Relaxed structures: Fm-3m Ag(100) on P4/nmm CaHCl(001)

9 cells of Ag(100) on 5 of CaHCl(001), with [01-1] along [120]; the film is strained by −1.7% and −1.7% in the plane and +2.3% along its normal. The learned potential PET-MAD placed the film on the substrate, for up to three pairs of terminations. DFT then relaxed up to 6 Å on each side of the interface, with the rest of the substrate held and the rest of the film rigid, and the same atoms of each slab alone.

The interface (Ag54Ca30Cl30H30), relaxed in r2SCAN+rVV10:
144
Lattice="3.8077 7.6155 0 -7.6155 3.8077 0 0 0 44.8" pbc="T T F"
Cl -5.71 3.813 6.544
Cl -1.902 3.813 6.544
Cl 1.905 3.813 6.544
Cl -1.902 7.621 6.544
Cl 1.905 7.621 6.544
Ca -3.806 1.907 7.692
Ca 0.002 1.907 7.692
Ca -3.806 5.715 7.692
Ca 0.002 5.715 7.692
Ca -3.806 9.522 7.692
H -0.001 0.002 9.002
H -1.905 1.907 9.001
H -3.809 3.809 9.002
H -0.001 3.809 9.002
H -5.713 5.715 9.001
H -1.905 5.715 9.001
H 1.902 5.715 9.001
H -3.809 7.617 9.002
H -0.001 7.617 9.002
H -1.905 9.523 9.001
Ca -5.714 3.81 10.313
Ca -1.906 3.811 10.313
Ca 1.901 3.81 10.313
Ca -1.906 7.618 10.313
Ca 1.901 7.618 10.313
Cl -3.808 1.904 11.372
Cl 0 1.904 11.372
Cl -3.808 5.712 11.372
Cl 0 5.712 11.372
Cl -3.808 9.519 11.372
Cl -5.712 3.808 13.416
Cl -1.904 3.808 13.416
Cl 1.904 3.808 13.416
Cl -1.904 7.615 13.416
Cl 1.904 7.615 13.416
Ca -3.808 1.904 14.476
Ca 0 1.904 14.476
Ca -3.808 5.712 14.476
Ca 0 5.712 14.476
Ca -3.808 9.519 14.476
H 0 0 15.798
H -1.904 1.904 15.798
H -3.808 3.808 15.798
H 0 3.808 15.798
H -5.712 5.712 15.798
H -1.904 5.712 15.798
H 1.904 5.712 15.798
H -3.808 7.615 15.798
H 0 7.615 15.798
H -1.904 9.519 15.798
Ca -5.712 3.808 17.12
Ca -1.904 3.808 17.12
Ca 1.904 3.808 17.12
Ca -1.904 7.615 17.12
Ca 1.904 7.615 17.12
Cl -3.808 1.904 18.18
Cl 0 1.904 18.18
Cl -3.808 5.712 18.18
Cl 0 5.712 18.18
Cl -3.808 9.519 18.18
Cl -5.712 3.808 20.224
Cl -1.904 3.808 20.224
Cl 1.904 3.808 20.224
Cl -1.904 7.615 20.224
Cl 1.904 7.615 20.224
Ca -3.808 1.904 21.28
Ca 0 1.903 21.282
Ca -3.807 5.711 21.28
Ca 0.001 5.711 21.281
Ca -3.808 9.518 21.278
H -1.906 1.903 22.59
H -3.807 3.809 22.589
H 0 3.806 22.591
H -5.711 5.712 22.592
H -1.9 5.71 22.59
H 1.905 5.711 22.588
H -3.809 7.614 22.589
H 0 7.616 22.592
H -1.906 9.518 22.589
H -3.808 11.419 22.588
Ca -5.71 3.807 23.892
Ca -1.904 3.806 23.896
Ca 1.902 3.808 23.895
Ca -1.904 7.613 23.893
Ca 1.904 7.615 23.893
Cl -3.817 1.914 24.993
Cl -0.007 1.892 24.994
Cl -3.8 5.714 24.996
Cl 0.011 5.71 24.996
Cl -3.81 9.512 24.987
Ag -1.468 1.623 27.89
Ag -4.013 2.892 27.878
Ag -6.54 4.159 27.905
Ag -0.202 4.163 27.891
Ag -2.737 5.429 27.881
Ag -5.289 6.703 27.903
Ag 1.056 6.721 27.893
Ag -1.489 7.969 27.912
Ag -4.027 9.241 27.872
Ag 0.431 2.26 29.932
Ag -2.108 3.528 29.906
Ag -4.643 4.791 29.921
Ag 1.699 4.801 29.915
Ag -0.845 6.066 29.927
Ag -3.383 7.337 29.921
Ag 2.964 7.336 29.915
Ag 0.429 8.608 29.926
Ag -2.114 9.875 29.922
Ag -1.478 1.627 31.994
Ag -4.014 2.895 31.994
Ag -6.554 4.163 31.998
Ag -0.204 4.162 31.995
Ag -2.742 5.428 31.994
Ag -5.278 6.701 31.997
Ag 1.064 6.701 31.996
Ag -1.478 7.972 32
Ag -4.015 9.242 31.992
Ag 0.429 2.259 34.093
Ag -2.11 3.528 34.093
Ag -4.648 4.798 34.093
Ag 1.698 4.798 34.093
Ag -0.84 6.067 34.093
Ag -3.379 7.336 34.093
Ag 2.967 7.336 34.093
Ag 0.429 8.605 34.093
Ag -2.11 9.875 34.093
Ag -1.478 1.622 36.19
Ag -4.017 2.892 36.19
Ag -6.555 4.161 36.19
Ag -0.209 4.161 36.19
Ag -2.748 5.43 36.19
Ag -5.286 6.699 36.19
Ag 1.06 6.699 36.19
Ag -1.478 7.968 36.19
Ag -4.017 9.238 36.19
Ag 0.425 2.258 38.248
Ag -2.113 3.527 38.248
Ag -4.652 4.797 38.248
Ag 1.695 4.797 38.248
Ag -0.844 6.066 38.248
Ag -3.382 7.335 38.248
Ag 2.964 7.335 38.248
Ag 0.425 8.604 38.248
Ag -2.113 9.874 38.248

The strained slab of Fm-3m Ag(100) alone (Ag54), relaxed in r2SCAN+rVV10:
54
Lattice="3.8077 7.6155 0 -7.6155 3.8077 0 0 0 24" pbc="T T F"
Ag -1.474 1.624 6.845
Ag -4.013 2.893 6.845
Ag -6.551 4.163 6.845
Ag -0.205 4.163 6.845
Ag -2.744 5.432 6.845
Ag -5.282 6.701 6.845
Ag 1.064 6.701 6.845
Ag -1.474 7.97 6.845
Ag -4.013 9.24 6.845
Ag 0.43 2.258 8.873
Ag -2.109 3.528 8.873
Ag -4.647 4.797 8.873
Ag 1.699 4.797 8.873
Ag -0.84 6.066 8.873
Ag -3.378 7.335 8.873
Ag 2.968 7.335 8.873
Ag 0.43 8.605 8.873
Ag -2.109 9.874 8.873
Ag -1.473 1.624 10.945
Ag -4.012 2.893 10.945
Ag -6.55 4.162 10.945
Ag -0.204 4.162 10.945
Ag -2.743 5.431 10.945
Ag -5.281 6.701 10.945
Ag 1.065 6.701 10.945
Ag -1.473 7.97 10.945
Ag -4.012 9.239 10.945
Ag 0.431 2.259 13.044
Ag -2.107 3.528 13.044
Ag -4.646 4.797 13.044
Ag 1.7 4.797 13.044
Ag -0.838 6.066 13.044
Ag -3.377 7.335 13.044
Ag 2.97 7.335 13.044
Ag 0.431 8.605 13.044
Ag -2.107 9.874 13.044
Ag -1.476 1.621 15.14
Ag -4.014 2.891 15.14
Ag -6.553 4.16 15.14
Ag -0.207 4.16 15.14
Ag -2.745 5.429 15.14
Ag -5.284 6.699 15.14
Ag 1.062 6.698 15.14
Ag -1.476 7.968 15.14
Ag -4.014 9.237 15.14
Ag 0.428 2.258 17.198
Ag -2.111 3.527 17.198
Ag -4.649 4.796 17.198
Ag 1.697 4.796 17.198
Ag -0.842 6.065 17.198
Ag -3.38 7.335 17.198
Ag 2.966 7.335 17.198
Ag 0.428 8.604 17.198
Ag -2.111 9.873 17.198
